Relaxed structures: Ba2MgF6

Films of Ba2MgF6 with (100) faces were cut to different thicknesses. Each has the bulk's composition, and bare surfaces. Indices refer to the conventional cell of the ordered crystal (I4/mmm). The in-plane lattice was held at the bulk's, and all atoms relaxed.

The (100) surface of Ba2MgF6 (I4/mmm), 4.0 Å film, relaxed in HSE06:
18
Lattice="16.5408 0 0 0 4.0497 0 0 0 15.0082" pbc="T T F"
F 8.27 0 5.434
F 6.368 2.025 5.408
F 10.173 2.025 5.408
Mg 8.27 2.025 5.49
F 3.359 0 6.75
F 13.182 0 6.75
Ba 5.928 0 7.072
Ba 10.612 0 7.072
F 8.27 2.025 7.419
F 0 0 7.59
Ba 2.342 2.025 7.936
Ba 14.199 2.025 7.936
F 4.911 2.025 8.258
F 11.63 2.025 8.258
Mg 0 0 9.519
F 1.902 0 9.6
F 14.638 0 9.6
F 0 2.025 9.574

The (100) surface of Ba2MgF6 (I4/mmm), 4.0 Å film, relaxed in PBEsol:
18
Lattice="16.3027 0 0 0 4.0167 0 0 0 15.0082" pbc="T T F"
F 8.151 0 5.429
F 6.24 2.008 5.432
F 10.062 2.008 5.432
Mg 8.151 2.008 5.49
F 3.317 0 6.744
F 12.985 0 6.744
Ba 5.853 0 7.093
Ba 10.449 0 7.093
F 8.151 2.008 7.43
F 0 0 7.578
Ba 2.298 2.008 7.916
Ba 14.005 2.008 7.916
F 4.834 2.008 8.264
F 11.469 2.008 8.264
Mg 0 0 9.518
F 1.911 0 9.576
F 14.392 0 9.576
F 0 2.008 9.579

The (100) surface of Ba2MgF6 (I4/mmm), 4.0 Å film, relaxed in r2SCAN:
18
Lattice="16.3872 0 0 0 4.0333 0 0 0 15.0082" pbc="T T F"
F 8.194 0 5.411
F 6.291 2.017 5.399
F 10.096 2.017 5.399
Mg 8.194 2.017 5.455
F 3.332 0 6.736
F 13.055 0 6.736
Ba 5.895 0 7.087
Ba 10.492 0 7.087
F 8.194 2.017 7.395
F 0 0 7.613
Ba 2.298 2.017 7.922
Ba 14.089 2.017 7.922
F 4.861 2.017 8.272
F 11.526 2.017 8.272
Mg 0 0 9.553
F 1.902 0 9.609
F 14.485 0 9.609
F 0 2.017 9.597

The (100) surface of Ba2MgF6 (I4/mmm), 6.0 Å film, relaxed in HSE06:
27
Lattice="16.5408 0 0 0 4.0497 0 0 0 17.0164" pbc="T T F"
F 3.184 0 5.54
F 13.357 0 5.54
F 0 0 6.535
Ba 2.304 2.025 6.521
Ba 14.237 2.025 6.521
F 8.27 0 6.571
Mg 8.27 2.025 6.602
F 6.353 2.025 6.749
F 10.188 2.025 6.749
Mg 0 0 8.508
F 1.939 0 8.508
Ba 5.914 0 8.508
Ba 10.627 0 8.508
F 14.602 0 8.508
F 0 2.025 8.508
F 4.018 2.025 8.508
F 8.27 2.025 8.508
F 12.523 2.025 8.508
F 6.353 2.025 10.268
F 10.188 2.025 10.268
F 8.27 0 10.445
Mg 8.27 2.025 10.414
F 0 0 10.481
Ba 2.304 2.025 10.495
Ba 14.237 2.025 10.495
F 3.184 0 11.477
F 13.357 0 11.477

The (100) surface of Ba2MgF6 (I4/mmm), 6.0 Å film, relaxed in PBEsol:
27
Lattice="16.3027 0 0 0 4.0167 0 0 0 17.0164" pbc="T T F"
F 3.172 0 5.585
F 13.13 0 5.585
F 0 0 6.533
Ba 2.271 2.008 6.546
Ba 14.032 2.008 6.546
F 8.151 0 6.573
Mg 8.151 2.008 6.597
F 6.228 2.008 6.76
F 10.075 2.008 6.76
Mg 0 0 8.508
F 1.942 0 8.508
Ba 5.829 0 8.508
Ba 10.474 0 8.508
F 14.361 0 8.508
F 0 2.008 8.508
F 3.96 2.008 8.508
F 8.151 2.008 8.508
F 12.343 2.008 8.508
F 6.228 2.008 10.257
F 10.075 2.008 10.257
F 8.151 0 10.443
Mg 8.151 2.008 10.42
F 0 0 10.484
Ba 2.271 2.008 10.47
Ba 14.032 2.008 10.47
F 3.172 0 11.432
F 13.13 0 11.432

The (100) surface of Ba2MgF6 (I4/mmm), 6.0 Å film, relaxed in r2SCAN:
27
Lattice="16.3872 0 0 0 4.0333 0 0 0 17.0164" pbc="T T F"
F 3.249 0 5.599
F 13.138 0 5.599
F 0 0 6.534
Ba 2.289 2.017 6.531
Ba 14.098 2.017 6.531
F 8.194 0 6.597
Mg 8.194 2.017 6.6
F 6.277 2.017 6.737
F 10.11 2.017 6.737
Mg 0 0 8.508
F 1.935 0 8.508
Ba 5.86 0 8.508
Ba 10.527 0 8.508
F 14.453 0 8.508
F 0 2.017 8.508
F 3.981 2.017 8.508
F 8.194 2.017 8.508
F 12.407 2.017 8.508
F 6.277 2.017 10.28
F 10.11 2.017 10.28
F 8.194 0 10.419
Mg 8.194 2.017 10.416
F 0 0 10.482
Ba 2.289 2.017 10.485
Ba 14.098 2.017 10.485
F 3.249 0 11.418
F 13.138 0 11.418

The (100) surface of Ba2MgF6 (I4/mmm), 8.0 Å film, relaxed in HSE06:
36
Lattice="16.5408 0 0 0 4.0497 0 0 0 19.0246" pbc="T T F"
F 3.588 0 6.154
F 12.953 0 6.154
F 0 0 6.503
F 8.27 0 6.577
F 6.362 2.025 6.588
Mg 8.27 2.025 6.648
F 10.179 2.025 6.588
Ba 2.213 2.025 6.72
Ba 14.327 2.025 6.72
Ba 5.569 0 8.085
Ba 10.972 0 8.085
F 0 2.025 8.384
F 1.919 0 8.544
F 14.621 0 8.544
F 4.004 2.025 8.46
F 12.537 2.025 8.46
Mg 0 0 8.562
F 8.27 2.025 8.557
F 0 0 10.468
F 6.351 2.025 10.481
Mg 8.27 2.025 10.463
F 10.19 2.025 10.481
F 4.266 0 10.565
F 8.27 0 10.641
F 12.275 0 10.565
Ba 2.701 2.025 10.94
Ba 13.84 2.025 10.94
Ba 6.057 0 12.305
Ba 10.484 0 12.305
Mg 0 0 12.377
F 1.909 0 12.436
F 14.632 0 12.436
F 0 2.025 12.448
F 8.27 2.025 12.521
F 4.682 2.025 12.871
F 11.859 2.025 12.871

The (100) surface of Ba2MgF6 (I4/mmm), 8.0 Å film, relaxed in PBEsol:
36
Lattice="16.3027 0 0 0 4.0167 0 0 0 19.0246" pbc="T T F"
F 3.57 0 6.205
F 12.733 0 6.205
F 0 0 6.518
F 8.151 0 6.569
F 6.234 2.008 6.6
Mg 8.151 2.008 6.634
F 10.069 2.008 6.6
Ba 2.194 2.008 6.747
Ba 14.109 2.008 6.747
Ba 5.508 0 8.117
Ba 10.795 0 8.117
F 0 2.008 8.4
F 3.948 2.008 8.486
F 8.151 2.008 8.548
F 12.355 2.008 8.486
Mg 0 0 8.569
F 1.924 0 8.561
F 14.378 0 8.561
F 0 0 10.476
F 4.203 0 10.539
F 12.099 0 10.539
F 6.227 2.008 10.463
Mg 8.151 2.008 10.456
F 10.076 2.008 10.463
F 8.151 0 10.624
Ba 2.643 2.008 10.908
Ba 13.66 2.008 10.908
Ba 5.958 0 12.277
Ba 10.345 0 12.277
Mg 0 0 12.39
F 1.917 0 12.425
F 14.385 0 12.425
F 0 2.008 12.455
F 8.151 2.008 12.506
F 4.582 2.008 12.82
F 11.721 2.008 12.82

The (100) surface of Ba2MgF6 (I4/mmm), 8.0 Å film, relaxed in r2SCAN:
36
Lattice="16.3872 0 0 0 4.0333 0 0 0 19.0246" pbc="T T F"
F 3.601 0 6.192
F 12.786 0 6.192
F 0 0 6.539
F 8.194 0 6.593
F 6.288 2.017 6.576
Mg 8.194 2.017 6.624
F 10.1 2.017 6.576
Ba 2.214 2.017 6.73
Ba 14.174 2.017 6.73
Ba 5.575 0 8.138
Ba 10.812 0 8.138
F 0 2.017 8.433
F 3.977 2.017 8.481
F 8.194 2.017 8.537
F 12.41 2.017 8.481
Mg 0 0 8.582
F 1.921 0 8.579
F 14.467 0 8.579
F 6.273 2.017 10.446
Mg 8.194 2.017 10.442
F 10.114 2.017 10.446
F 0 0 10.487
F 4.217 0 10.543
F 12.171 0 10.543
F 8.194 0 10.591
Ba 2.619 2.017 10.887
Ba 13.768 2.017 10.887
Ba 5.98 0 12.294
Ba 10.407 0 12.294
Mg 0 0 12.401
F 1.906 0 12.449
F 14.481 0 12.449
F 0 2.017 12.432
F 8.194 2.017 12.486
F 4.592 2.017 12.833
F 11.795 2.017 12.833
